Relaxed structures from a DFT study of Mo on Au's site in Au (Fm-3m)

They can include metastable forms and reference structures, such as a clean host or a free molecule. Learned potentials proposed many of the starting structures, and made any amorphous part.

A periodic cell (Au107Mo, net moment 2.5 μB), relaxed in PBEsol:
108
Lattice="0 0 12.2475 12.2475 0 0 0 12.2475 0" pbc="T T T"
Au 0.025 0 0
Au 4.057 0 0
Mo 8.165 0 0
Au 2.041 2.05 0
Au 6.147 2.018 0
Au 10.183 2.018 0
Au 4.089 4.076 0
Au 8.165 4.108 0
Au 12.241 4.076 0
Au 2.041 6.124 0
Au 6.115 6.124 0
Au 10.215 6.124 0
Au 8.165 8.14 0
Au 4.089 8.171 0
Au 12.241 8.171 0
Au 2.041 10.198 0
Au 6.147 10.23 0
Au 10.183 10.23 0
Au 2.041 0 2.05
Au 6.147 0 2.018
Au 10.183 0 2.018
Au 4.087 2.039 2.039
Au 8.165 2.018 2.018
Au 12.243 2.039 2.039
Au 2.041 4.083 2.041
Au 6.127 4.078 2.039
Au 10.204 4.078 2.039
Au 0 6.124 2.041
Au 4.082 6.124 2.041
Au 8.165 6.124 2.05
Au 2.041 8.165 2.041
Au 6.127 8.17 2.039
Au 10.204 8.17 2.039
Au 4.087 10.209 2.039
Au 8.165 10.23 2.018
Au 12.243 10.209 2.039
Au 4.089 0 4.076
Au 8.165 0 4.108
Au 12.241 0 4.076
Au 2.041 2.041 4.083
Au 6.127 2.039 4.078
Au 10.204 2.039 4.078
Au -0.001 4.081 4.081
Au 4.084 4.081 4.081
Au 8.165 4.076 4.076
Au 2.041 6.124 4.082
Au 6.124 6.124 4.083
Au 10.206 6.124 4.083
Au -0.001 8.166 4.081
Au 4.084 8.166 4.081
Au 8.165 8.171 4.076
Au 2.041 10.206 4.083
Au 6.127 10.209 4.078
Au 10.204 10.209 4.078
Au 2.041 0 6.124
Au 6.115 0 6.124
Au 10.215 0 6.124
Au 0 2.041 6.124
Au 4.082 2.041 6.124
Au 8.165 2.05 6.124
Au 2.041 4.082 6.124
Au 6.124 4.083 6.124
Au 10.206 4.083 6.124
Au 0 6.124 6.124
Au 4.083 6.124 6.124
Au 8.165 6.124 6.124
Au 2.041 8.165 6.124
Au 6.124 8.165 6.124
Au 10.206 8.165 6.124
Au 0 10.206 6.124
Au 4.082 10.206 6.124
Au 8.165 10.198 6.124
Au 8.165 0 8.14
Au 4.089 0 8.171
Au 12.241 0 8.171
Au 2.041 2.041 8.165
Au 6.127 2.039 8.17
Au 10.204 2.039 8.17
Au -0.001 4.081 8.166
Au 4.084 4.081 8.166
Au 8.165 4.076 8.171
Au 2.041 6.124 8.165
Au 6.124 6.124 8.165
Au 10.206 6.124 8.165
Au -0.001 8.166 8.166
Au 4.084 8.166 8.166
Au 8.165 8.171 8.171
Au 2.041 10.206 8.165
Au 6.127 10.209 8.17
Au 10.204 10.209 8.17
Au 2.041 0 10.198
Au 6.147 0 10.23
Au 10.183 0 10.23
Au 4.087 2.039 10.209
Au 8.165 2.018 10.23
Au 12.243 2.039 10.209
Au 2.041 4.083 10.206
Au 6.127 4.078 10.209
Au 10.204 4.078 10.209
Au 0 6.124 10.206
Au 4.082 6.124 10.206
Au 8.165 6.124 10.198
Au 2.041 8.165 10.206
Au 6.127 8.17 10.209
Au 10.204 8.17 10.209
Au 4.087 10.209 10.209
Au 8.165 10.23 10.23
Au 12.243 10.209 10.209

A periodic cell (Au107Mo, net moment 3.4 μB), relaxed in r2SCAN:
108
Lattice="0 0 12.3733 12.3733 0 0 0 12.3733 0" pbc="T T T"
Au 0.023 0 0
Au 4.102 0 0
Mo 8.249 0 0
Au 6.203 2.046 0
Au 10.295 2.046 0
Au 2.062 2.07 0
Au 4.129 4.12 0
Au 8.249 4.147 0
Au 12.369 4.12 0
Au 2.062 6.187 0
Au 6.179 6.187 0
Au 10.318 6.187 0
Au 8.249 8.226 0
Au 4.129 8.253 0
Au 12.369 8.253 0
Au 2.062 10.304 0
Au 6.203 10.327 0
Au 10.295 10.327 0
Au 6.203 0 2.046
Au 10.295 0 2.046
Au 8.249 2.046 2.046
Au 8.249 10.327 2.046
Au 2.062 0 2.07
Au 4.127 2.061 2.061
Au 12.371 2.061 2.061
Au 2.062 4.125 2.062
Au 6.188 4.122 2.061
Au 10.31 4.122 2.061
Au 0.001 6.187 2.062
Au 4.124 6.187 2.062
Au 8.249 6.187 2.07
Au 2.062 8.248 2.062
Au 6.188 8.252 2.061
Au 10.31 8.252 2.061
Au 4.127 10.313 2.061
Au 12.371 10.313 2.061
Au 4.129 0 4.12
Au 8.249 0 4.147
Au 12.369 0 4.12
Au 2.062 2.062 4.125
Au 6.188 2.061 4.122
Au 10.31 2.061 4.122
Au -0.001 4.124 4.124
Au 4.125 4.124 4.124
Au 8.249 4.12 4.12
Au 2.062 6.187 4.124
Au 6.187 6.187 4.125
Au 10.311 6.187 4.125
Au -0.001 8.25 4.124
Au 4.125 8.25 4.124
Au 8.249 8.253 4.12
Au 2.062 10.311 4.125
Au 6.188 10.313 4.122
Au 10.31 10.313 4.122
Au 2.062 0 6.187
Au 6.179 0 6.187
Au 10.318 0 6.187
Au 0.001 2.062 6.187
Au 4.124 2.062 6.187
Au 8.249 2.07 6.187
Au 2.062 4.124 6.187
Au 6.187 4.125 6.187
Au 10.311 4.125 6.187
Au 0 6.187 6.187
Au 4.125 6.187 6.187
Au 8.249 6.187 6.187
Au 2.062 8.249 6.187
Au 6.187 8.248 6.187
Au 10.311 8.248 6.187
Au 0.001 10.311 6.187
Au 4.124 10.311 6.187
Au 8.249 10.304 6.187
Au 8.249 0 8.226
Au 2.062 2.062 8.248
Au -0.001 4.124 8.25
Au 4.125 4.124 8.25
Au 2.062 6.187 8.249
Au 6.187 6.187 8.248
Au 10.311 6.187 8.248
Au -0.001 8.25 8.25
Au 4.125 8.25 8.25
Au 2.062 10.311 8.248
Au 4.129 0 8.253
Au 12.369 0 8.253
Au 6.188 2.061 8.252
Au 10.31 2.061 8.252
Au 8.249 4.12 8.253
Au 8.249 8.253 8.253
Au 6.188 10.313 8.252
Au 10.31 10.313 8.252
Au 2.062 0 10.304
Au 6.203 0 10.327
Au 10.295 0 10.327
Au 8.249 2.046 10.327
Au 4.127 2.061 10.313
Au 12.371 2.061 10.313
Au 2.062 4.125 10.311
Au 6.188 4.122 10.313
Au 10.31 4.122 10.313
Au 0.001 6.187 10.311
Au 4.124 6.187 10.311
Au 8.249 6.187 10.304
Au 2.062 8.248 10.311
Au 6.188 8.252 10.313
Au 10.31 8.252 10.313
Au 4.127 10.313 10.313
Au 8.249 10.327 10.327
Au 12.371 10.313 10.313

A periodic cell (Au107Mo, net moment 3.1 μB), relaxed in RPBE:
108
Lattice="0 0 12.5939 12.5939 0 0 0 12.5939 0" pbc="T T T"
Au 0.028 0 0
Au 4.17 0 0
Mo 8.396 0 0
Au 2.099 2.108 0
Au 6.323 2.073 0
Au 10.469 2.073 0
Au 4.206 4.19 0
Au 8.396 4.226 0
Au 12.586 4.19 0
Au 2.099 6.297 0
Au 6.288 6.297 0
Au 10.504 6.297 0
Au 4.206 8.404 0
Au 8.396 8.368 0
Au 12.586 8.404 0
Au 2.099 10.486 0
Au 6.323 10.521 0
Au 10.469 10.521 0
Au 2.099 0 2.108
Au 6.323 0 2.073
Au 10.469 0 2.073
Au 4.203 2.096 2.096
Au 8.396 2.073 2.073
Au 12.589 2.096 2.096
Au 2.099 4.199 2.098
Au 6.3 4.193 2.096
Au 10.492 4.193 2.096
Au 0.001 6.297 2.098
Au 4.197 6.297 2.098
Au 8.396 6.297 2.108
Au 2.099 8.395 2.098
Au 6.3 8.401 2.096
Au 10.492 8.401 2.096
Au 4.203 10.497 2.096
Au 8.396 10.521 2.073
Au 12.589 10.497 2.096
Au 4.206 0 4.19
Au 8.396 0 4.226
Au 12.586 0 4.19
Au 2.099 2.098 4.199
Au 6.3 2.096 4.193
Au 10.492 2.096 4.193
Au -0.001 4.197 4.197
Au 4.199 4.197 4.197
Au 8.396 4.19 4.19
Au 2.099 6.297 4.197
Au 6.298 6.297 4.199
Au 10.494 6.297 4.199
Au -0.001 8.397 4.197
Au 4.199 8.397 4.197
Au 8.396 8.404 4.19
Au 2.099 10.495 4.199
Au 6.3 10.497 4.193
Au 10.492 10.497 4.193
Au 2.099 0 6.297
Au 6.288 0 6.297
Au 10.504 0 6.297
Au 0.001 2.098 6.297
Au 4.197 2.098 6.297
Au 8.396 2.108 6.297
Au 2.099 4.197 6.297
Au 6.298 4.199 6.297
Au 10.494 4.199 6.297
Au 0 6.297 6.297
Au 4.198 6.297 6.297
Au 8.396 6.297 6.297
Au 2.099 8.396 6.297
Au 6.298 8.395 6.297
Au 10.494 8.395 6.297
Au 0.001 10.495 6.297
Au 4.197 10.495 6.297
Au 8.396 10.486 6.297
Au 4.206 0 8.404
Au 8.396 0 8.368
Au 12.586 0 8.404
Au 2.099 2.098 8.395
Au 6.3 2.096 8.401
Au 10.492 2.096 8.401
Au -0.001 4.197 8.397
Au 4.199 4.197 8.397
Au 8.396 4.19 8.404
Au 2.099 6.297 8.396
Au 6.298 6.297 8.395
Au 10.494 6.297 8.395
Au -0.001 8.397 8.397
Au 4.199 8.397 8.397
Au 8.396 8.404 8.404
Au 2.099 10.495 8.395
Au 6.3 10.497 8.401
Au 10.492 10.497 8.401
Au 2.099 0 10.486
Au 6.323 0 10.521
Au 10.469 0 10.521
Au 4.203 2.096 10.497
Au 8.396 2.073 10.521
Au 12.589 2.096 10.497
Au 2.099 4.199 10.495
Au 6.3 4.193 10.497
Au 10.492 4.193 10.497
Au 0.001 6.297 10.495
Au 4.197 6.297 10.495
Au 8.396 6.297 10.486
Au 2.099 8.395 10.495
Au 6.3 8.401 10.497
Au 10.492 8.401 10.497
Au 4.203 10.497 10.497
Au 8.396 10.521 10.521
Au 12.589 10.497 10.497
